Relaxed structures from a DFT study of these cases:
- the reaction PhSH → SPh* + H* (by S-H scission, opening one of the surface's Si-O bonds; PhSH = benzenethiol) on methylated amorphous SiO2 (a model of SiOCH), with 2.8 Si-CH3 and 1.4 OH per nm²
- the reaction OH* + PhSH → SPh* + H2O (PhSH = benzenethiol) on methylated amorphous SiO2 (a model of SiOCH), with 2.8 Si-CH3 and 1.4 OH per nm²
- benzenethiol adsorbed on methylated amorphous SiO2 (a model of SiOCH), with 2.8 Si-CH3 and 1.4 OH per nm²

They can include metastable forms and reference structures, such as a clean host or a free molecule. Learned potentials proposed many of the starting structures, and made any amorphous part.

A slab (C10H26O56SSi29), relaxed in r2SCAN+rVV10 with the first 34 atoms held:
122
Lattice="12.0481 0 0 -0.1842 12.0409 0 0 0 32.5" pbc="T T F"
H 6.495 8.504 6
H 1.397 2.37 6.221
H 5.891 4.253 6.189
H 11.44 11.547 6.236
O 0.269 11.59 6.618
O 0.771 2.226 6.933
O 8.161 3.645 7.092
H 10.634 4.226 7.212
Si 6.606 3.958 7.436
Si 6.571 8.685 7.449
Si 0.771 0.764 7.654
O 7.192 10.182 7.744
H 2.94 4.14 7.884
Si 9.444 3.98 8.027
O 5.941 2.668 8.148
O 7.549 7.546 8.092
O 5.076 8.57 8.086
O 2.237 0.405 8.21
O 6.488 5.182 8.481
O 9.145 0.083 8.704
O 11.695 0.874 8.784
O 9.067 5.368 8.81
O 3.884 10.753 8.875
O 9.703 2.679 8.951
Si 7.654 6.183 8.968
Si 7.948 10.878 9
Si 3.326 0.06 9.346
Si 10.2 1.178 9.301
Si 4.285 9.267 9.312
O 8.806 9.659 9.647
O 2.968 8.441 9.835
O 6.863 11.426 10.101
O 5.329 9.28 10.562
O 2.308 11.819 10.685
Si 3.014 4.294 9.329
O 3.01 5.888 9.469
O 4.473 1.163 9.662
Si 5.367 2.514 9.67
O 4.381 3.743 9.993
O 1.799 3.583 10.138
O 7.307 6.461 10.518
Si 2.845 7.022 10.576
O 6.535 2.626 10.809
O 10.323 1.087 10.903
Si 9.196 9.483 11.217
O 1.4 6.797 11.278
O 11.725 3.256 11.537
O 10.667 10.039 11.5
O 4.132 7.028 11.581
Si 1.294 3.314 11.655
O 9.018 7.968 11.719
Si 7.088 11.47 11.715
Si 10.463 2.331 11.931
O 9.037 3.155 11.87
Si 4.971 8.395 11.914
Si 7.575 2.413 12.039
Si 7.676 7.087 11.955
Si 1.997 0.293 12.128
O 7.932 0.848 12.064
O 8.161 10.346 12.099
O 1.967 1.929 12.213
O 0.31 11.833 12.34
O 6.407 7.96 12.517
O 1.694 4.579 12.616
Si 1.158 6.124 12.742
O 5.853 11.278 12.742
Si 11.418 10.618 12.808
O 3.984 9.244 12.868
O 7.996 5.965 13.044
O 0.254 9.365 13.316
O 2.735 11.616 13.255
O 10.758 1.824 13.42
O 11.705 6.117 13.352
O 7.055 2.765 13.534
H 9.214 3.893 13.742
O 1.935 7.184 13.718
Si 3.35 10.273 13.946
O 10.403 11.267 13.908
H 4.106 4.821 14.147
H 3.465 2.456 14.404
Si 1.13 8.473 14.351
Si 5.955 11.265 14.407
Si 10.31 0.729 14.53
O 9.149 4.271 14.629
Si 8.509 5.775 14.583
H 7.037 9.129 14.718
H 8.26 10.392 14.719
O 8.757 1.032 14.844
O 6.202 0.746 14.926
Si 7.36 1.887 14.918
Si 11.314 6.456 14.939
O 9.729 6.804 14.943
O 2.265 9.497 14.877
O 4.513 10.737 14.945
C 3.754 4.465 15.109
C 7.256 10.144 15.052
C 3.396 3.13 15.249
O 0.083 7.822 15.393
H 6.269 5.471 15.521
H 6.849 7.127 15.721
H 3.264 0.428 15.844
H 11.352 4.144 15.776
C 7.141 6.075 15.764
H 0.035 0.85 15.944
O 11.12 0.934 15.905
H 0.868 4.957 15.977
C 11.832 5.085 16.042
H 3.906 6.387 16.059
H 7.232 10.161 16.144
C 3.643 5.343 16.182
C 2.934 2.666 16.482
C 7.185 2.795 16.498
H 6.262 3.376 16.52
S 2.412 0.988 16.721
H 8.03 3.441 16.715
H 7.434 5.857 16.792
H 11.596 5.316 17.083
H 7.113 2.039 17.284
C 3.191 4.874 17.41
C 2.841 3.539 17.565
H 3.106 5.549 18.253
H 2.498 3.17 18.524

A slab (C10H26O56SSi29), relaxed in r2SCAN+rVV10 with the first 34 atoms held:
122
Lattice="12.0481 0 0 -0.1842 12.0409 0 0 0 32.5" pbc="T T F"
H 6.495 8.504 6
H 1.397 2.37 6.221
H 5.891 4.253 6.189
H 11.44 11.547 6.236
O 0.269 11.59 6.618
O 0.771 2.226 6.933
O 8.161 3.645 7.092
H 10.634 4.226 7.212
Si 6.606 3.958 7.436
Si 6.571 8.685 7.449
Si 0.771 0.764 7.654
O 7.192 10.182 7.744
H 2.94 4.14 7.884
Si 9.444 3.98 8.027
O 5.941 2.668 8.148
O 7.549 7.546 8.092
O 5.076 8.57 8.086
O 2.237 0.405 8.21
O 6.488 5.182 8.481
O 9.145 0.083 8.704
O 11.695 0.874 8.784
O 9.067 5.368 8.81
O 3.884 10.753 8.875
O 9.703 2.679 8.951
Si 7.654 6.183 8.968
Si 7.948 10.878 9
Si 3.326 0.06 9.346
Si 10.2 1.178 9.301
Si 4.285 9.267 9.312
O 8.806 9.659 9.647
O 2.968 8.441 9.835
O 6.863 11.426 10.101
O 5.329 9.28 10.562
O 2.308 11.819 10.685
Si 3.015 4.294 9.328
O 3.009 5.889 9.466
O 4.472 1.164 9.663
Si 5.367 2.514 9.669
O 4.383 3.744 9.993
O 1.801 3.581 10.137
O 7.309 6.46 10.518
Si 2.844 7.021 10.574
O 6.536 2.626 10.806
O 10.324 1.089 10.904
Si 9.195 9.485 11.217
O 1.397 6.793 11.272
O 11.726 3.259 11.535
O 10.665 10.045 11.502
O 4.131 7.026 11.579
Si 1.296 3.314 11.655
O 9.018 7.969 11.719
Si 7.087 11.471 11.715
Si 10.464 2.335 11.93
O 9.036 3.157 11.871
Si 4.97 8.393 11.912
Si 7.574 2.414 12.038
Si 7.677 7.088 11.955
Si 1.999 0.292 12.129
O 7.931 0.849 12.063
O 8.159 10.346 12.099
O 1.968 1.929 12.216
O 0.313 11.832 12.345
O 6.406 7.957 12.516
O 1.697 4.58 12.615
Si 1.157 6.124 12.739
O 5.851 11.277 12.739
Si 11.412 10.623 12.813
O 3.979 9.241 12.862
O 8 5.966 13.045
O 0.24 9.367 13.327
O 2.739 11.618 13.258
O 10.76 1.831 13.421
O 11.705 6.114 13.352
O 7.048 2.768 13.528
H 9.209 3.891 13.746
O 1.931 7.19 13.71
Si 3.353 10.268 13.946
O 10.397 11.279 13.908
H 4.049 5.08 14.247
H 3.411 2.705 14.348
Si 1.125 8.474 14.352
Si 5.956 11.264 14.406
Si 10.303 0.74 14.531
O 9.142 4.267 14.634
Si 8.508 5.775 14.586
H 7.06 9.137 14.705
H 8.269 10.414 14.729
O 8.749 1.041 14.838
O 6.194 0.748 14.919
Si 7.349 1.89 14.913
Si 11.316 6.45 14.941
O 9.731 6.799 14.949
O 2.262 9.498 14.875
O 4.519 10.723 14.942
C 7.264 10.152 15.05
C 3.356 3.317 15.24
C 3.713 4.658 15.188
O 0.086 7.815 15.397
H 3.085 0.631 15.509
H 6.272 5.458 15.532
H 6.827 7.126 15.691
H 11.355 4.137 15.773
C 7.135 6.081 15.761
H 0.026 0.929 15.942
O 11.106 0.946 15.91
H 0.874 4.947 15.964
C 11.839 5.076 16.038
H 7.23 10.159 16.142
C 3.623 5.459 16.322
H 3.89 6.508 16.27
C 2.907 2.768 16.442
C 7.163 2.796 16.495
H 6.231 3.363 16.517
S 2.395 1.079 16.569
H 7.998 3.454 16.715
H 7.431 5.892 16.793
H 11.611 5.304 17.082
H 7.101 2.036 17.278
C 3.187 4.904 17.52
C 2.831 3.563 17.586
H 3.118 5.518 18.41
H 2.495 3.132 18.521

A slab (C10H26O56SSi29), relaxed in r2SCAN+rVV10 with the first 34 atoms held:
122
Lattice="12.0481 0 0 -0.1842 12.0409 0 0 0 32.5" pbc="T T F"
H 6.495 8.504 6
H 1.397 2.37 6.221
H 5.891 4.253 6.189
H 11.44 11.547 6.236
O 0.269 11.59 6.618
O 0.771 2.226 6.933
O 8.161 3.645 7.092
H 10.634 4.226 7.212
Si 6.606 3.958 7.436
Si 6.571 8.685 7.449
Si 0.771 0.764 7.654
O 7.192 10.182 7.744
H 2.94 4.14 7.884
Si 9.444 3.98 8.027
O 5.941 2.668 8.148
O 7.549 7.546 8.092
O 5.076 8.57 8.086
O 2.237 0.405 8.21
O 6.488 5.182 8.481
O 9.145 0.083 8.704
O 11.695 0.874 8.784
O 9.067 5.368 8.81
O 3.884 10.753 8.875
O 9.703 2.679 8.951
Si 7.654 6.183 8.968
Si 7.948 10.878 9
Si 3.326 0.06 9.346
Si 10.2 1.178 9.301
Si 4.285 9.267 9.312
O 8.806 9.659 9.647
O 2.968 8.441 9.835
O 6.863 11.426 10.101
O 5.329 9.28 10.562
O 2.308 11.819 10.685
Si 3.014 4.296 9.329
O 3.016 5.89 9.473
O 4.473 1.162 9.661
Si 5.366 2.513 9.669
O 4.379 3.741 9.994
O 1.794 3.592 10.134
O 7.307 6.459 10.518
Si 2.845 7.025 10.579
O 6.532 2.622 10.811
O 10.322 1.087 10.903
Si 9.2 9.478 11.213
O 1.397 6.802 11.276
O 11.719 3.265 11.531
O 10.678 10.024 11.485
O 4.127 7.034 11.59
Si 1.29 3.318 11.651
O 9.015 7.965 11.72
Si 7.092 11.466 11.715
Si 10.461 2.338 11.923
O 9.034 3.158 11.862
Si 4.968 8.403 11.918
Si 7.575 2.412 12.038
Si 7.673 7.086 11.957
Si 1.997 0.297 12.129
O 7.933 0.846 12.07
O 8.173 10.348 12.095
O 1.959 1.932 12.201
O 0.309 11.833 12.332
O 6.404 7.959 12.518
O 1.685 4.584 12.613
Si 1.152 6.129 12.739
O 5.861 11.263 12.741
Si 11.427 10.609 12.791
O 3.981 9.251 12.874
O 7.995 5.963 13.047
O 11.698 6.125 13.349
O 0.268 9.365 13.304
O 2.736 11.627 13.258
O 10.756 1.829 13.413
O 7.067 2.765 13.536
H 9.211 3.89 13.741
O 1.93 7.183 13.721
H 3.976 2.924 13.805
O 10.384 11.248 13.874
Si 3.352 10.29 13.954
H 4.049 5.337 14.269
Si 1.133 8.481 14.355
Si 5.969 11.244 14.407
Si 10.32 0.703 14.495
O 9.165 4.271 14.628
Si 8.508 5.771 14.587
H 7.058 9.106 14.7
H 8.274 10.374 14.731
C 3.784 3.277 14.811
O 6.24 0.724 14.919
O 8.787 1.053 14.861
Si 7.371 1.883 14.916
Si 11.312 6.473 14.934
O 9.724 6.803 14.949
O 2.272 9.499 14.878
O 4.527 10.729 14.947
C 7.267 10.118 15.049
C 3.834 4.641 15.072
O 0.067 7.842 15.385
H 6.267 5.461 15.528
H 3.83 7.28 15.534
H 3.47 1.308 15.613
H 11.407 4.16 15.714
H 6.85 7.114 15.736
O 11.278 0.764 15.797
C 3.495 2.369 15.823
C 7.143 6.062 15.77
H 0.888 5.011 16.016
C 11.848 5.103 16.036
H 7.227 10.12 16.141
H 11.293 1.572 16.312
C 3.595 5.112 16.365
C 7.188 2.792 16.496
H 6.265 3.373 16.512
H 8.029 3.443 16.717
H 7.435 5.843 16.798
S 3.616 6.824 16.778
C 3.265 2.841 17.112
H 11.554 5.298 17.07
H 7.109 2.037 17.283
C 3.315 4.2 17.387
H 3.046 2.144 17.913
H 3.131 4.56 18.393

A slab (C10H26O56SSi29), relaxed in r2SCAN+rVV10 with the first 34 atoms held:
122
Lattice="12.0481 0 0 -0.1842 12.0409 0 0 0 32.5" pbc="T T F"
H 6.495 8.504 6
H 1.397 2.37 6.221
H 5.891 4.253 6.189
H 11.44 11.547 6.236
O 0.269 11.59 6.618
O 0.771 2.226 6.933
O 8.161 3.645 7.092
H 10.634 4.226 7.212
Si 6.606 3.958 7.436
Si 6.571 8.685 7.449
Si 0.771 0.764 7.654
O 7.192 10.182 7.744
H 2.94 4.14 7.884
Si 9.444 3.98 8.027
O 5.941 2.668 8.148
O 7.549 7.546 8.092
O 5.076 8.57 8.086
O 2.237 0.405 8.21
O 6.488 5.182 8.481
O 9.145 0.083 8.704
O 11.695 0.874 8.784
O 9.067 5.368 8.81
O 3.884 10.753 8.875
O 9.703 2.679 8.951
Si 7.654 6.183 8.968
Si 7.948 10.878 9
Si 3.326 0.06 9.346
Si 10.2 1.178 9.301
Si 4.285 9.267 9.312
O 8.806 9.659 9.647
O 2.968 8.441 9.835
O 6.863 11.426 10.101
O 5.329 9.28 10.562
O 2.308 11.819 10.685
Si 3.014 4.296 9.329
O 3.014 5.891 9.474
O 4.473 1.163 9.661
Si 5.366 2.513 9.67
O 4.38 3.742 9.994
O 1.796 3.591 10.134
O 7.306 6.459 10.518
Si 2.844 7.025 10.58
O 6.531 2.621 10.814
O 10.322 1.087 10.903
Si 9.2 9.478 11.213
O 1.396 6.804 11.278
O 11.719 3.266 11.527
O 10.679 10.024 11.484
O 4.126 7.035 11.591
Si 1.289 3.319 11.65
O 9.015 7.964 11.719
Si 7.093 11.466 11.715
Si 10.461 2.338 11.921
O 9.034 3.158 11.862
Si 4.968 8.403 11.918
Si 7.576 2.411 12.04
Si 7.674 7.085 11.956
Si 1.997 0.297 12.128
O 7.934 0.845 12.069
O 8.173 10.347 12.096
O 1.959 1.933 12.201
O 0.308 11.835 12.329
O 6.404 7.958 12.517
O 1.683 4.585 12.613
Si 1.15 6.129 12.74
O 5.861 11.265 12.741
Si 11.428 10.61 12.789
O 3.982 9.251 12.874
O 7.997 5.962 13.046
O 0.273 9.367 13.3
O 2.735 11.627 13.258
O 10.759 1.831 13.411
O 11.696 6.127 13.351
O 7.071 2.763 13.539
H 9.212 3.89 13.739
O 1.929 7.183 13.722
H 3.999 2.938 13.775
O 10.386 11.248 13.874
Si 3.353 10.29 13.954
H 4.059 5.345 14.272
Si 1.133 8.483 14.353
Si 5.97 11.243 14.407
Si 10.327 0.704 14.493
O 9.169 4.272 14.625
Si 8.508 5.77 14.586
H 7.071 9.105 14.672
C 3.796 3.277 14.784
H 8.276 10.383 14.75
O 6.249 0.721 14.923
O 8.795 1.054 14.863
Si 7.378 1.882 14.919
Si 11.31 6.477 14.936
O 2.273 9.499 14.879
O 4.527 10.731 14.947
O 9.722 6.804 14.952
C 7.266 10.112 15.045
C 3.838 4.637 15.063
O 0.064 7.849 15.382
H 6.275 5.43 15.53
H 3.481 1.297 15.558
H 3.806 7.271 15.557
H 6.818 7.1 15.704
O 11.291 0.765 15.791
C 3.5 2.356 15.782
H 11.351 4.183 15.781
C 7.136 6.056 15.762
H 0.883 4.973 15.963
C 11.85 5.114 16.045
H 7.209 10.09 16.136
H 11.335 1.585 16.288
C 3.584 5.091 16.36
C 7.195 2.788 16.5
H 6.259 3.348 16.528
H 8.023 3.457 16.713
H 7.428 5.866 16.796
S 3.598 6.798 16.795
C 3.253 2.809 17.073
H 11.631 5.354 17.088
H 7.142 2.031 17.287
C 3.297 4.165 17.367
H 3.029 2.101 17.863
H 3.1 4.511 18.375

A slab (C10H26O56SSi29), relaxed in r2SCAN+rVV10 with the first 34 atoms held:
122
Lattice="12.0481 0 0 -0.1842 12.0409 0 0 0 32.5" pbc="T T F"
H 6.495 8.504 6
H 1.397 2.37 6.221
H 5.891 4.253 6.189
H 11.44 11.547 6.236
O 0.269 11.59 6.618
O 0.771 2.226 6.933
O 8.161 3.645 7.092
H 10.634 4.226 7.212
Si 6.606 3.958 7.436
Si 6.571 8.685 7.449
Si 0.771 0.764 7.654
O 7.192 10.182 7.744
H 2.94 4.14 7.884
Si 9.444 3.98 8.027
O 5.941 2.668 8.148
O 7.549 7.546 8.092
O 5.076 8.57 8.086
O 2.237 0.405 8.21
O 6.488 5.182 8.481
O 9.145 0.083 8.704
O 11.695 0.874 8.784
O 9.067 5.368 8.81
O 3.884 10.753 8.875
O 9.703 2.679 8.951
Si 7.654 6.183 8.968
Si 7.948 10.878 9
Si 3.326 0.06 9.346
Si 10.2 1.178 9.301
Si 4.285 9.267 9.312
O 8.806 9.659 9.647
O 2.968 8.441 9.835
O 6.863 11.426 10.101
O 5.329 9.28 10.562
O 2.308 11.819 10.685
Si 3.014 4.294 9.33
O 3.008 5.888 9.471
O 4.473 1.163 9.663
Si 5.368 2.514 9.671
O 4.382 3.743 9.993
O 1.799 3.584 10.138
O 7.303 6.462 10.516
Si 2.844 7.023 10.578
O 6.534 2.624 10.814
O 10.322 1.085 10.903
Si 9.195 9.48 11.216
O 1.4 6.801 11.281
O 11.722 3.257 11.534
O 10.667 10.033 11.497
O 4.131 7.029 11.582
Si 1.291 3.314 11.656
O 9.015 7.964 11.718
Si 7.088 11.467 11.715
Si 10.465 2.328 11.933
O 9.038 3.151 11.878
Si 4.969 8.396 11.914
Si 7.576 2.409 12.045
Si 7.672 7.086 11.954
Si 1.995 0.294 12.126
O 7.934 0.844 12.065
O 8.162 10.343 12.099
O 1.964 1.929 12.21
O 0.309 11.831 12.332
O 6.405 7.961 12.517
O 1.687 4.581 12.616
Si 1.156 6.125 12.744
O 5.854 11.275 12.743
Si 11.421 10.613 12.802
O 3.981 9.247 12.868
O 7.986 5.96 13.04
O 11.701 6.124 13.35
O 0.264 9.363 13.306
O 2.731 11.619 13.256
O 10.771 1.816 13.419
O 7.057 2.755 13.541
H 9.216 3.895 13.738
O 1.933 7.18 13.725
H 4.267 4.258 13.913
Si 3.347 10.276 13.945
O 10.409 11.258 13.906
Si 1.13 8.474 14.351
Si 5.961 11.253 14.409
Si 10.324 0.721 14.53
H 3.586 1.951 14.454
O 9.153 4.275 14.624
Si 8.504 5.775 14.579
H 7.056 9.112 14.687
H 8.263 10.39 14.74
O 8.774 1.033 14.844
O 6.225 0.729 14.937
Si 7.372 1.878 14.924
C 3.862 4.035 14.894
Si 11.301 6.467 14.934
O 9.716 6.817 14.93
O 2.266 9.497 14.879
O 4.511 10.739 14.944
C 7.255 10.122 15.048
C 3.482 2.734 15.194
O 0.073 7.831 15.389
H 6.287 5.415 15.537
H 3.977 6.068 15.585
H 11.362 4.149 15.749
H 6.801 7.097 15.692
C 3.709 5.049 15.836
C 7.135 6.059 15.762
O 11.137 0.918 15.904
H 0.044 0.776 15.965
H 0.845 4.997 16.03
C 11.806 5.099 16.045
H 3.243 0.133 16.102
H 7.211 10.115 16.14
C 2.956 2.44 16.452
C 7.202 2.78 16.509
H 6.262 3.332 16.55
H 8.031 3.45 16.715
H 7.441 5.877 16.793
S 2.378 0.817 16.872
C 3.207 4.747 17.096
H 11.513 5.31 17.077
H 7.169 2.018 17.292
C 2.836 3.445 17.411
H 3.097 5.528 17.839
H 2.45 3.208 18.395

A slab (C10H26O56SSi29), relaxed in r2SCAN+rVV10 with the first 34 atoms held:
122
Lattice="12.0481 0 0 -0.1842 12.0409 0 0 0 32.5" pbc="T T F"
H 6.495 8.504 6
H 1.397 2.37 6.221
H 5.891 4.253 6.189
H 11.44 11.547 6.236
O 0.269 11.59 6.618
O 0.771 2.226 6.933
O 8.161 3.645 7.092
H 10.634 4.226 7.212
Si 6.606 3.958 7.436
Si 6.571 8.685 7.449
Si 0.771 0.764 7.654
O 7.192 10.182 7.744
H 2.94 4.14 7.884
Si 9.444 3.98 8.027
O 5.941 2.668 8.148
O 7.549 7.546 8.092
O 5.076 8.57 8.086
O 2.237 0.405 8.21
O 6.488 5.182 8.481
O 9.145 0.083 8.704
O 11.695 0.874 8.784
O 9.067 5.368 8.81
O 3.884 10.753 8.875
O 9.703 2.679 8.951
Si 7.654 6.183 8.968
Si 7.948 10.878 9
Si 3.326 0.06 9.346
Si 10.2 1.178 9.301
Si 4.285 9.267 9.312
O 8.806 9.659 9.647
O 2.968 8.441 9.835
O 6.863 11.426 10.101
O 5.329 9.28 10.562
O 2.308 11.819 10.685
Si 3.012 4.294 9.329
O 3.005 5.888 9.471
O 4.472 1.164 9.663
Si 5.365 2.515 9.669
O 4.38 3.744 9.992
O 1.798 3.582 10.138
O 7.307 6.464 10.518
Si 2.846 7.024 10.579
O 6.535 2.63 10.806
O 10.323 1.087 10.904
Si 9.201 9.485 11.215
O 1.401 6.798 11.284
O 11.724 3.256 11.54
O 10.675 10.038 11.496
O 4.133 7.028 11.582
Si 1.294 3.312 11.656
O 9.016 7.971 11.72
Si 7.09 11.468 11.714
Si 10.462 2.331 11.931
O 9.036 3.155 11.873
Si 4.965 8.401 11.916
Si 7.572 2.415 12.037
Si 7.672 7.094 11.955
Si 2.007 0.289 12.133
O 7.926 0.85 12.063
O 8.174 10.354 12.097
O 1.967 1.927 12.214
O 0.321 11.827 12.349
O 6.403 7.966 12.518
O 1.695 4.577 12.618
Si 1.161 6.122 12.746
O 5.859 11.262 12.74
Si 11.422 10.613 12.808
O 3.963 9.247 12.857
O 7.995 5.971 13.044
O 0.251 9.355 13.317
O 2.751 11.625 13.262
O 10.758 1.821 13.42
O 11.707 6.115 13.357
O 7.049 2.767 13.531
H 9.206 3.89 13.741
O 1.937 7.177 13.727
O 10.403 11.265 13.904
Si 3.356 10.277 13.957
H 4.079 4.802 14.213
H 3.393 2.441 14.325
Si 1.133 8.472 14.353
Si 5.966 11.249 14.407
Si 10.299 0.724 14.524
O 9.152 4.274 14.627
Si 8.51 5.777 14.581
H 7.069 9.129 14.737
H 8.287 10.396 14.703
O 8.746 1.026 14.831
O 6.195 0.736 14.914
Si 7.347 1.877 14.908
Si 11.315 6.457 14.942
O 9.729 6.805 14.948
O 2.262 9.5 14.88
O 4.543 10.686 14.945
C 7.288 10.151 15.051
C 3.334 3.063 15.21
C 3.725 4.395 15.153
O 0.085 7.822 15.398
H 6.272 5.455 15.515
H 6.832 7.119 15.709
H 11.361 4.144 15.776
C 7.136 6.071 15.759
H 0.019 0.893 15.919
O 11.098 0.931 15.907
H 0.87 4.967 15.995
C 11.833 5.087 16.048
H 7.276 10.184 16.144
H 3.946 6.242 16.231
C 3.654 5.2 16.285
S 2.339 0.841 16.408
C 2.853 2.534 16.408
C 7.176 2.784 16.49
H 6.245 3.353 16.52
H 8.013 3.443 16.698
H 7.429 5.859 16.788
H 11.583 5.315 17.087
H 7.122 2.028 17.277
C 2.797 3.333 17.55
C 3.201 4.66 17.482
H 1.966 0.787 17.697
H 3.143 5.277 18.371
H 2.429 2.926 18.484

A slab (C4H20O56Si29), relaxed in r2SCAN+rVV10 with the first 34 atoms held:
109
Lattice="12.0481 0 0 -0.1842 12.0409 0 0 0 32.5" pbc="T T F"
H 6.495 8.504 6
H 1.397 2.37 6.221
H 5.891 4.253 6.189
H 11.44 11.547 6.236
O 0.269 11.59 6.618
O 0.771 2.226 6.933
O 8.161 3.645 7.092
H 10.634 4.226 7.212
Si 6.606 3.958 7.436
Si 6.571 8.685 7.449
Si 0.771 0.764 7.654
O 7.192 10.182 7.744
H 2.94 4.14 7.884
Si 9.444 3.98 8.027
O 5.941 2.668 8.148
O 7.549 7.546 8.092
O 5.076 8.57 8.086
O 2.237 0.405 8.21
O 6.488 5.182 8.481
O 9.145 0.083 8.704
O 11.695 0.874 8.784
O 9.067 5.368 8.81
O 3.884 10.753 8.875
O 9.703 2.679 8.951
Si 7.654 6.183 8.968
Si 7.948 10.878 9
Si 3.326 0.06 9.346
Si 10.2 1.178 9.301
Si 4.285 9.267 9.312
O 8.806 9.659 9.647
O 2.968 8.441 9.835
O 6.863 11.426 10.101
O 5.329 9.28 10.562
O 2.308 11.819 10.685
Si 3.013 4.297 9.331
O 3.008 5.891 9.47
O 4.473 1.164 9.662
Si 5.367 2.515 9.67
O 4.382 3.745 9.99
O 1.8 3.595 10.151
O 7.308 6.465 10.516
Si 2.849 7.024 10.581
O 6.538 2.629 10.806
O 10.325 1.085 10.904
Si 9.202 9.482 11.212
O 1.408 6.793 11.292
O 10.681 10.032 11.475
O 11.729 3.254 11.551
O 4.137 7.032 11.582
Si 1.3 3.315 11.668
O 9.019 7.97 11.721
Si 7.092 11.467 11.715
Si 10.468 2.326 11.933
O 9.043 3.152 11.875
Si 4.968 8.402 11.918
Si 7.577 2.414 12.036
Si 7.675 7.093 11.953
Si 2.009 0.295 12.132
O 7.93 0.848 12.063
O 8.18 10.356 12.097
O 1.97 1.929 12.217
O 0.318 11.833 12.337
O 6.409 7.968 12.518
O 1.689 4.575 12.643
O 5.863 11.262 12.743
Si 1.159 6.121 12.756
Si 11.438 10.602 12.78
O 3.972 9.248 12.866
O 8.001 5.966 13.037
O 0.277 9.351 13.28
O 2.737 11.62 13.264
O 10.76 1.803 13.42
O 11.701 6.124 13.361
O 7.065 2.764 13.534
H 9.214 3.892 13.746
O 1.934 7.17 13.745
O 10.417 11.233 13.892
Si 3.354 10.279 13.956
Si 1.135 8.477 14.346
Si 5.963 11.249 14.409
Si 10.304 0.69 14.505
O 9.157 4.277 14.63
Si 8.499 5.774 14.579
H 7.047 9.117 14.74
H 8.274 10.375 14.703
O 8.763 1.015 14.833
O 6.213 0.733 14.921
Si 7.366 1.871 14.906
Si 11.302 6.48 14.941
O 2.257 9.507 14.88
O 4.53 10.711 14.949
O 9.711 6.806 14.958
C 7.273 10.137 15.054
H 6.216 5.505 15.426
O 0.06 7.856 15.382
C 7.102 6.063 15.733
H 6.849 7.125 15.729
H 11.387 4.178 15.811
O 11.119 0.869 15.892
H 11.97 0.44 15.988
H 0.88 5.033 16.028
C 11.84 5.134 16.071
H 7.264 10.171 16.146
C 7.218 2.777 16.491
H 6.315 3.386 16.518
H 8.08 3.401 16.706
H 7.351 5.788 16.758
H 11.577 5.376 17.104
H 7.128 2.022 17.276

A slab (C10H24O55SSi29), relaxed in r2SCAN+rVV10 with the first 34 atoms held:
119
Lattice="12.0481 0 0 -0.1842 12.0409 0 0 0 32.5" pbc="T T F"
H 6.495 8.504 6
H 1.397 2.37 6.221
H 5.891 4.253 6.189
H 11.44 11.547 6.236
O 0.269 11.59 6.618
O 0.771 2.226 6.933
O 8.161 3.645 7.092
H 10.634 4.226 7.212
Si 6.606 3.958 7.436
Si 6.571 8.685 7.449
Si 0.771 0.764 7.654
O 7.192 10.182 7.744
H 2.94 4.14 7.884
Si 9.444 3.98 8.027
O 5.941 2.668 8.148
O 7.549 7.546 8.092
O 5.076 8.57 8.086
O 2.237 0.405 8.21
O 6.488 5.182 8.481
O 9.145 0.083 8.704
O 11.695 0.874 8.784
O 9.067 5.368 8.81
O 3.884 10.753 8.875
O 9.703 2.679 8.951
Si 7.654 6.183 8.968
Si 7.948 10.878 9
Si 3.326 0.06 9.346
Si 10.2 1.178 9.301
Si 4.285 9.267 9.312
O 8.806 9.659 9.647
O 2.968 8.441 9.835
O 6.863 11.426 10.101
O 5.329 9.28 10.562
O 2.308 11.819 10.685
Si 3.016 4.298 9.332
O 3.024 5.893 9.467
O 4.474 1.161 9.66
Si 5.368 2.511 9.669
O 4.383 3.74 9.993
O 1.799 3.608 10.157
O 7.305 6.464 10.515
Si 2.853 7.023 10.578
O 6.54 2.614 10.808
O 10.324 1.086 10.906
Si 9.208 9.474 11.207
O 1.408 6.793 11.279
O 10.693 10.017 11.447
O 11.73 3.248 11.56
O 4.136 7.033 11.584
Si 1.301 3.319 11.674
O 9.022 7.963 11.719
Si 7.099 11.461 11.714
Si 10.465 2.326 11.939
O 9.04 3.151 11.87
Si 4.968 8.403 11.919
Si 7.581 2.405 12.037
Si 7.674 7.09 11.951
Si 2.01 0.3 12.133
O 7.939 0.839 12.08
O 8.185 10.347 12.092
O 1.979 1.934 12.215
O 0.313 11.848 12.326
O 6.41 7.967 12.516
O 1.677 4.584 12.649
Si 1.147 6.133 12.744
O 5.867 11.255 12.739
Si 11.431 10.612 12.752
O 3.976 9.25 12.869
O 7.997 5.958 13.033
O 11.68 6.151 13.329
O 0.271 9.376 13.283
O 2.737 11.618 13.259
O 10.735 1.818 13.44
O 7.072 2.756 13.535
O 1.916 7.183 13.734
H 9.201 3.889 13.786
O 10.355 11.246 13.807
Si 3.352 10.282 13.959
Si 1.125 8.493 14.344
Si 5.968 11.238 14.404
Si 10.3 0.673 14.506
Si 8.479 5.785 14.581
O 9.12 4.281 14.665
H 7.086 9.113 14.672
H 8.286 10.391 14.742
O 6.242 0.717 14.922
O 8.788 1.058 14.916
Si 7.361 1.886 14.92
Si 11.288 6.497 14.912
O 9.697 6.815 14.945
O 2.261 9.503 14.88
O 4.534 10.713 14.947
C 7.278 10.121 15.043
H 6.187 5.559 15.411
O 0.043 7.867 15.369
H 11.448 4.169 15.675
C 7.076 6.111 15.719
H 6.834 7.176 15.69
H 0.881 5.085 16.019
C 11.837 5.13 16.008
H 7.226 10.099 16.135
S 11.61 0.533 16.166
H 6.236 3.476 16.381
C 7.11 2.83 16.47
H 7.971 3.425 16.759
H 7.309 5.854 16.752
H 11.502 5.294 17.034
H 6.902 2.108 17.261
C 10.889 1.46 17.503
H 9.086 0.298 17.599
H 0.559 2.73 17.678
C 9.658 1.1 18.049
C 11.646 2.466 18.099
C 9.181 1.764 19.171
C 11.166 3.118 19.227
H 8.222 1.483 19.59
H 11.761 3.898 19.687
C 9.931 2.774 19.763
H 9.559 3.284 20.643
